Relaxed structures from a DFT study of CH3 adsorbed on Al-terminated RuAl(100) precovered with 5.6 CH3 per nm²

They can include metastable forms and reference structures, such as a clean host or a free molecule. Learned potentials proposed many of the starting structures, and made any amorphous part.

A slab (Al48C7H21Ru36), relaxed in rev-vdW-DF2 with the first 48 atoms held:
112
Lattice="10.7907 0 0 -4.1503 9.9606 0 0 0 25" pbc="T T F"
Al 0 0 6
Al 4.15 0.83 6
Al 8.3 1.66 6
Al 1.66 2.49 6
Al 5.81 3.32 6
Al -0.83 4.15 6
Al 3.32 4.98 6
Al 7.471 5.81 6
Al 0.83 6.64 6
Al 4.98 7.471 6
Al -1.66 8.3 6
Al 2.49 9.131 6
Ru 2.075 0.415 7.496
Ru 6.225 1.245 7.496
Ru -0.415 2.075 7.496
Ru 3.735 2.905 7.496
Ru 7.886 3.735 7.496
Ru 1.245 4.565 7.496
Ru 5.395 5.395 7.496
Ru -1.245 6.225 7.496
Ru 2.905 7.056 7.496
Ru 7.055 7.886 7.496
Ru 0.415 8.716 7.496
Ru 4.565 9.546 7.496
Al 0 0 8.993
Al 4.15 0.83 8.993
Al 8.3 1.66 8.993
Al 1.66 2.49 8.993
Al 5.81 3.32 8.993
Al -0.83 4.15 8.993
Al 3.32 4.98 8.993
Al 7.471 5.81 8.993
Al 0.83 6.64 8.993
Al 4.98 7.471 8.993
Al -1.66 8.3 8.993
Al 2.49 9.131 8.993
Ru 2.075 0.415 10.489
Ru 6.225 1.245 10.489
Ru -0.415 2.075 10.489
Ru 3.735 2.905 10.489
Ru 7.886 3.735 10.489
Ru 1.245 4.565 10.489
Ru 5.395 5.395 10.489
Ru -1.245 6.225 10.489
Ru 2.905 7.056 10.489
Ru 7.055 7.886 10.489
Ru 0.415 8.716 10.489
Ru 4.565 9.546 10.489
Al 10.784 0.006 11.981
Al 4.135 0.846 11.992
Al 8.277 1.677 11.985
Al 1.68 2.497 11.973
Al 5.833 3.307 12.004
Al -0.833 4.137 11.989
Al 3.328 4.974 12.002
Al 7.451 5.816 11.992
Al 0.813 6.651 11.969
Al 4.981 7.45 11.971
Al -1.64 8.288 11.968
Al 2.502 9.137 11.987
Ru 2.058 0.401 13.492
Ru 6.166 1.214 13.55
Ru -0.414 2.069 13.499
Ru 1.243 4.576 13.497
Ru -1.279 6.165 13.523
Ru 2.894 7.051 13.493
Ru 7.061 7.908 13.484
Ru 0.46 8.77 13.522
Ru 4.571 9.549 13.498
Ru 3.796 2.927 13.554
Ru 7.889 3.803 13.557
Ru 5.399 5.332 13.557
Al 8.271 1.679 14.728
Al 1.686 2.496 14.727
Al 0.8 6.66 14.742
Al 4.984 7.446 14.723
Al -1.629 8.28 14.727
Al 10.776 0.005 15.067
Al 4.077 0.832 15.093
Al 5.867 3.281 15.121
Al -0.798 4.107 15.087
Al 3.298 4.995 15.085
Al 7.441 5.887 15.095
Al 2.543 9.115 15.085
C 10.682 0.038 17.061
C 3.783 0.648 17.065
C 6.019 3.157 17.109
C -0.62 4 17.076
C 3.152 5.092 17.076
C 7.493 6.309 17.055
C 2.706 8.963 17.072
H -2.762 7.262 17.229
H -0.846 9.638 17.296
H 10.072 0.886 17.417
H 6.669 2.312 17.397
H 0.242 3.376 17.37
H 2.355 5.789 17.389
H 3.539 8.297 17.354
H 0.883 0.138 17.532
H 3.107 1.431 17.454
H 2.913 4.112 17.523
H 6.452 4.065 17.548
H -0.466 4.992 17.535
H 4.087 5.435 17.549
H 6.482 6.446 17.478
H 1.795 8.548 17.535
H 6.073 9.082 17.468
H 5.046 2.991 17.593
H 9.278 3.559 17.552
H 2.897 9.935 17.557
H 4.71 0.697 17.652
H 8 5.543 17.659

A slab (Al48C7H21Ru36), relaxed in rev-vdW-DF2 with the first 48 atoms held:
112
Lattice="10.7907 0 0 -4.1503 9.9606 0 0 0 25" pbc="T T F"
Al 0 0 6
Al 4.15 0.83 6
Al 8.3 1.66 6
Al 1.66 2.49 6
Al 5.81 3.32 6
Al -0.83 4.15 6
Al 3.32 4.98 6
Al 7.471 5.81 6
Al 0.83 6.64 6
Al 4.98 7.471 6
Al -1.66 8.3 6
Al 2.49 9.131 6
Ru 2.075 0.415 7.496
Ru 6.225 1.245 7.496
Ru -0.415 2.075 7.496
Ru 3.735 2.905 7.496
Ru 7.886 3.735 7.496
Ru 1.245 4.565 7.496
Ru 5.395 5.395 7.496
Ru -1.245 6.225 7.496
Ru 2.905 7.056 7.496
Ru 7.055 7.886 7.496
Ru 0.415 8.716 7.496
Ru 4.565 9.546 7.496
Al 0 0 8.993
Al 4.15 0.83 8.993
Al 8.3 1.66 8.993
Al 1.66 2.49 8.993
Al 5.81 3.32 8.993
Al -0.83 4.15 8.993
Al 3.32 4.98 8.993
Al 7.471 5.81 8.993
Al 0.83 6.64 8.993
Al 4.98 7.471 8.993
Al -1.66 8.3 8.993
Al 2.49 9.131 8.993
Ru 2.075 0.415 10.489
Ru 6.225 1.245 10.489
Ru -0.415 2.075 10.489
Ru 3.735 2.905 10.489
Ru 7.886 3.735 10.489
Ru 1.245 4.565 10.489
Ru 5.395 5.395 10.489
Ru -1.245 6.225 10.489
Ru 2.905 7.056 10.489
Ru 7.055 7.886 10.489
Ru 0.415 8.716 10.489
Ru 4.565 9.546 10.489
Al 4.149 0.817 11.987
Al 8.309 1.655 12.002
Al 1.64 2.498 11.992
Al 5.795 3.332 11.969
Al -0.828 4.13 11.973
Al 3.34 4.966 11.968
Al 7.482 5.818 11.989
Al 0.822 6.644 11.981
Al 4.967 7.487 11.992
Al -1.685 8.316 11.985
Al 2.51 9.137 11.971
Al -4.129 9.945 12.004
Ru 2.081 0.482 13.55
Ru 6.225 1.257 13.493
Ru 3.703 2.843 13.522
Ru 7.875 3.732 13.497
Ru 1.251 4.587 13.492
Ru 5.439 5.45 13.523
Ru -1.239 6.227 13.497
Ru 2.886 7.042 13.485
Ru 0.415 8.71 13.498
Ru -0.412 2.011 13.554
Ru 6.995 7.856 13.556
Ru 4.625 9.566 13.557
Al 5.781 3.34 14.742
Al -0.825 4.125 14.726
Al 3.351 4.96 14.727
Al -1.689 8.32 14.726
Al 2.514 9.136 14.723
Al 4.185 0.787 15.084
Al 8.279 1.675 15.084
Al 1.63 2.557 15.093
Al 7.524 5.798 15.086
Al 0.817 6.653 15.066
Al 4.899 7.468 15.094
Al -4.092 9.923 15.121
C 4.389 0.69 17.071
C 8.133 1.773 17.075
C 1.686 2.902 17.064
C 7.703 5.678 17.074
C 0.739 6.728 17.06
C 4.54 7.253 17.055
C -3.918 9.834 17.108
H 3.872 6.388 17.231
H 2.381 3.732 17.294
H 5.315 0.157 17.351
H 7.181 2.235 17.388
H 8.621 5.136 17.362
H -0.24 7.106 17.405
H -2.889 9.552 17.396
H 8.181 0.777 17.548
H 4.443 1.69 17.534
H 8.943 2.374 17.522
H 0.698 3.204 17.457
H 6.858 5.143 17.539
H 0.883 5.74 17.528
H 7.758 6.673 17.549
H 1.507 7.398 17.481
H 4.023 8.131 17.483
H 3.556 0.156 17.557
H 0.02 0.838 17.59
H 6.197 9.091 17.55
H 2.016 2.034 17.651
H 5.446 7.084 17.654

A slab (Al48C7H21Ru36), relaxed in rev-vdW-DF2 with the first 48 atoms held:
112
Lattice="10.7907 0 0 -4.1503 9.9606 0 0 0 25" pbc="T T F"
Al 0 0 6
Al 4.15 0.83 6
Al 8.3 1.66 6
Al 1.66 2.49 6
Al 5.81 3.32 6
Al -0.83 4.15 6
Al 3.32 4.98 6
Al 7.471 5.81 6
Al 0.83 6.64 6
Al 4.98 7.471 6
Al -1.66 8.3 6
Al 2.49 9.131 6
Ru 2.075 0.415 7.496
Ru 6.225 1.245 7.496
Ru -0.415 2.075 7.496
Ru 3.735 2.905 7.496
Ru 7.886 3.735 7.496
Ru 1.245 4.565 7.496
Ru 5.395 5.395 7.496
Ru -1.245 6.225 7.496
Ru 2.905 7.056 7.496
Ru 7.055 7.886 7.496
Ru 0.415 8.716 7.496
Ru 4.565 9.546 7.496
Al 0 0 8.993
Al 4.15 0.83 8.993
Al 8.3 1.66 8.993
Al 1.66 2.49 8.993
Al 5.81 3.32 8.993
Al -0.83 4.15 8.993
Al 3.32 4.98 8.993
Al 7.471 5.81 8.993
Al 0.83 6.64 8.993
Al 4.98 7.471 8.993
Al -1.66 8.3 8.993
Al 2.49 9.131 8.993
Ru 2.075 0.415 10.489
Ru 6.225 1.245 10.489
Ru -0.415 2.075 10.489
Ru 3.735 2.905 10.489
Ru 7.886 3.735 10.489
Ru 1.245 4.565 10.489
Ru 5.395 5.395 10.489
Ru -1.245 6.225 10.489
Ru 2.905 7.056 10.489
Ru 7.055 7.886 10.489
Ru 0.415 8.716 10.489
Ru 4.565 9.546 10.489
Al 0.017 0.026 11.978
Al 4.162 0.845 11.99
Al 8.312 1.655 11.982
Al 1.651 2.475 12.002
Al 5.795 3.336 11.982
Al -0.824 4.165 11.989
Al 3.307 4.961 12.003
Al 7.457 5.791 11.97
Al 0.849 6.633 11.981
Al 4.985 7.475 11.981
Al -1.667 8.308 11.98
Al 2.478 9.114 11.969
Ru 2.144 0.413 13.538
Ru 6.244 1.251 13.487
Ru -0.438 2.139 13.543
Ru 7.921 3.692 13.523
Ru 5.344 5.431 13.536
Ru -1.247 6.243 13.484
Ru 2.956 7.026 13.529
Ru 7.061 7.887 13.485
Ru 0.362 8.734 13.52
Ru 4.566 9.548 13.487
Ru 3.686 2.888 13.558
Ru 1.243 4.512 13.552
Al 0.021 0.031 14.711
Al 5.8 3.337 14.74
Al 7.457 5.788 14.726
Al 0.848 6.638 14.734
Al 2.475 9.11 14.727
Al 4.224 0.848 15.094
Al 8.305 1.615 15.085
Al 1.622 2.423 15.108
Al -0.846 4.226 15.093
Al 3.292 4.952 15.108
Al 5.024 7.53 15.078
Al -1.698 8.283 15.082
C 4.596 0.788 17.06
C 8.242 1.446 17.074
C 1.474 2.152 17.083
C -1.059 4.56 17.057
C 3.215 5.02 17.1
C 5.216 7.77 17.055
C -1.796 8.144 17.072
H 5.408 0.072 17.283
H 1.086 1.141 17.307
H -1.996 5.111 17.254
H 5.933 8.579 17.282
H 7.731 0.519 17.382
H 4.937 1.769 17.438
H -2.475 7.334 17.387
H 9.252 1.414 17.514
H 2.261 4.618 17.473
H -0.244 5.187 17.46
H 3.305 6.052 17.468
H -0.812 7.934 17.524
H 4.268 8.044 17.547
H -2.172 9.069 17.537
H 2.443 2.243 17.593
H 7.705 2.283 17.551
H 0.787 2.869 17.55
H 4.018 4.433 17.58
H 5.59 6.862 17.558
H 3.732 0.485 17.666
H -1.103 3.645 17.663

A slab (Al48C6H18Ru36), relaxed in rev-vdW-DF2 with the first 48 atoms held:
108
Lattice="10.7907 0 0 -4.1503 9.9606 0 0 0 25" pbc="T T F"
Al 0 0 6
Al 4.15 0.83 6
Al 8.3 1.66 6
Al 1.66 2.49 6
Al 5.81 3.32 6
Al -0.83 4.15 6
Al 3.32 4.98 6
Al 7.471 5.81 6
Al 0.83 6.64 6
Al 4.98 7.471 6
Al -1.66 8.3 6
Al 2.49 9.131 6
Ru 2.075 0.415 7.496
Ru 6.225 1.245 7.496
Ru -0.415 2.075 7.496
Ru 3.735 2.905 7.496
Ru 7.886 3.735 7.496
Ru 1.245 4.565 7.496
Ru 5.395 5.395 7.496
Ru -1.245 6.225 7.496
Ru 2.905 7.056 7.496
Ru 7.055 7.886 7.496
Ru 0.415 8.716 7.496
Ru 4.565 9.546 7.496
Al 0 0 8.993
Al 4.15 0.83 8.993
Al 8.3 1.66 8.993
Al 1.66 2.49 8.993
Al 5.81 3.32 8.993
Al -0.83 4.15 8.993
Al 3.32 4.98 8.993
Al 7.471 5.81 8.993
Al 0.83 6.64 8.993
Al 4.98 7.471 8.993
Al -1.66 8.3 8.993
Al 2.49 9.131 8.993
Ru 2.075 0.415 10.489
Ru 6.225 1.245 10.489
Ru -0.415 2.075 10.489
Ru 3.735 2.905 10.489
Ru 7.886 3.735 10.489
Ru 1.245 4.565 10.489
Ru 5.395 5.395 10.489
Ru -1.245 6.225 10.489
Ru 2.905 7.056 10.489
Ru 7.055 7.886 10.489
Ru 0.415 8.716 10.489
Ru 4.565 9.546 10.489
Al 4.151 0.816 11.968
Al 8.314 1.657 12.003
Al 1.639 2.497 11.992
Al 5.803 3.333 11.968
Al -0.828 4.129 11.977
Al 3.338 4.98 11.964
Al 7.483 5.816 11.992
Al 0.823 6.637 11.981
Al 4.968 7.487 11.996
Al -1.683 8.309 11.983
Al 2.508 9.141 11.974
Al -4.143 9.942 12.001
Ru 2.048 0.459 13.53
Ru 6.247 1.26 13.507
Ru 3.709 2.886 13.493
Ru 7.876 3.734 13.507
Ru 1.251 4.58 13.5
Ru 5.441 5.451 13.533
Ru -1.239 6.224 13.508
Ru 2.887 7.052 13.488
Ru 0.42 8.683 13.511
Ru -0.407 2.014 13.564
Ru 6.996 7.852 13.564
Ru 4.619 9.565 13.565
Al -0.824 4.123 14.735
Al 3.346 4.985 14.73
Al -1.693 8.313 14.738
Al 2.516 9.135 14.746
Al 4.158 0.808 14.757
Al 5.783 3.345 14.752
Al 8.301 1.68 15.095
Al 1.647 2.545 15.081
Al 7.525 5.796 15.099
Al 0.826 6.624 15.076
Al 4.9 7.469 15.104
Al -4.11 9.917 15.126
C 8.139 1.759 17.087
C 1.857 2.8 17.058
C 7.706 5.672 17.087
C 0.759 6.69 17.072
C 4.552 7.258 17.068
C -3.889 9.83 17.111
H 3.875 6.402 17.249
H 2.514 3.666 17.267
H 7.179 2.213 17.392
H 8.62 5.123 17.372
H -0.239 7.002 17.426
H -2.848 9.562 17.371
H 8.188 0.758 17.548
H 2.314 1.925 17.549
H 0.969 5.712 17.538
H 1.488 7.405 17.487
H 4.051 8.142 17.5
H 0.049 0.83 17.601
H 8.937 2.361 17.554
H 0.903 2.996 17.576
H 6.858 5.141 17.552
H 7.767 6.665 17.566
H 6.248 9.077 17.57
H 5.46 7.076 17.66
